Relaxed structures: In0.4375Al0.25Ga0.3125As0.5P0.5/In0.4375Al0.5625As0.8125P0.1875 on InP(001)

Each layer is strained to the substrate's lattice, and an alloy is one quasirandom cell.

Bulk In0.4375Al0.25Ga0.3125As0.5P0.5, strained in its (001) plane (4 Al, 8 As, 5 Ga, 7 In and 8 P atoms), relaxed in r2SCAN+rVV10:
32
Lattice="8.3226 0 0 0 8.3226 0 0 0 11.1631" pbc="T T T"
Al 0.033 0.029 0.627
Ga 4.121 8.306 0.596
In 0.083 4.125 0.694
In 4.083 4.179 0.652
As 6.22 8.31 1.914
As 2.104 0.101 2.034
As 6.231 4.185 2.122
P 2.101 4.07 2.232
Ga 2.152 2.089 3.529
In 6.168 2.028 3.562
In 2.105 6.251 3.568
In 6.217 6.308 3.619
As 0.118 1.981 4.908
P 4.036 2.073 5.002
P 0.017 6.339 5.027
P 4.143 6.235 5.116
Al 4.075 0.02 6.289
Ga 4.118 4.121 6.349
Al 0.093 8.305 6.327
In 0.032 4.166 6.372
As 6.233 0.095 7.524
P 6.128 4.07 7.667
P 2.1 8.307 7.654
P 2.191 4.168 7.78
Ga 2.103 2.037 8.958
Ga 6.216 2.082 8.97
In 6.179 6.249 9.036
Al 2.149 6.28 9.002
As 0.007 2.005 10.303
As 4.152 1.994 10.339
As 0.124 6.317 10.406
P 4.037 6.337 10.433

A superlattice of the two layers (17 Al, 31 As, 7 Ga, 24 In and 17 P atoms), relaxed in r2SCAN:
96
Lattice="8.3226 0 0 0 8.3226 0 0 0 33.9114" pbc="T T T"
In 0.06 4.216 0.694
In 4.122 4.21 0.743
Al 0.034 8.252 0.665
Ga 4.138 8.279 0.67
As 6.237 8.272 1.972
As 2.1 0.042 2.067
P 2.082 4.097 2.239
As 6.262 4.201 2.195
Ga 2.138 2.083 3.509
In 6.19 2.015 3.578
In 2.106 6.234 3.626
In 6.219 6.307 3.693
As 0.13 1.972 4.922
P 4.031 2.07 4.984
P 0.022 6.332 5.076
P 4.14 6.227 5.157
Al 4.069 0.025 6.29
Al 0.097 8.306 6.342
Ga 4.114 4.107 6.355
In 0.033 4.151 6.387
As 6.231 0.098 7.517
P 6.123 4.064 7.664
P 2.101 8.309 7.653
P 2.193 4.164 7.78
Ga 2.102 2.037 8.943
Ga 6.213 2.081 8.957
In 6.177 6.248 9.021
Al 2.148 6.281 8.988
As 0.006 2.013 10.27
As 4.148 1.988 10.308
As 0.124 6.309 10.389
P 4.033 6.342 10.412
Al 0.028 0.04 11.736
Ga 4.116 8.314 11.73
In 0.091 4.113 11.842
In 4.071 4.171 11.763
As 6.229 0.009 13.022
As 2.082 0.125 13.141
As 6.21 4.169 13.222
P 2.12 4.054 13.371
In 2.092 6.273 14.637
In 6.157 2.034 14.684
Ga 2.153 2.072 14.681
In 6.22 6.307 14.675
As 0.094 2.079 16.038
P 0.006 6.261 16.061
P 4.143 6.358 16.135
P 4.048 1.988 16.157
In 0.046 4.219 17.544
In 4.104 4.202 17.528
Al 4.126 8.3 17.483
In 0.014 8.289 17.554
As 6.111 8.23 18.947
As 6.235 4.265 19.046
As 2.196 8.219 18.976
P 2.076 4.277 19.066
In 2.114 2.099 20.393
In 6.196 2.06 20.439
Al 2.066 6.232 20.409
Al 6.241 6.273 20.45
P 0.018 6.343 21.69
As 4.127 6.229 21.809
As 0.01 1.989 21.904
As 4.139 2.096 22.027
In 0.056 4.256 23.222
Al 0.029 8.228 23.169
Al 4.132 8.27 23.219
Al 4.099 4.217 23.264
As 6.25 8.202 24.491
As 6.138 4.268 24.598
As 2.073 8.301 24.589
P 2.187 4.177 24.684
Al 2.118 2.101 25.948
Al 2.119 6.218 25.939
In 6.214 2.051 25.985
Al 6.211 6.26 25.978
As 0.014 6.213 27.203
As 4.151 6.338 27.335
As 0.118 2.117 27.353
As 4.05 1.999 27.488
In 0.03 8.272 28.788
Al 4.138 8.265 28.844
In 0.057 4.226 28.889
In 4.114 4.233 28.909
As 6.168 8.199 30.243
As 2.166 8.189 30.281
P 2.074 4.289 30.435
As 6.259 4.278 30.413
In 6.237 2.028 31.736
In 2.099 2.071 31.699
Al 2.043 6.249 31.773
Al 6.293 6.294 31.808
P 0.03 6.344 33.112
As 4.146 6.322 33.097
As 0.02 1.975 33.248
As 4.155 2.004 33.269
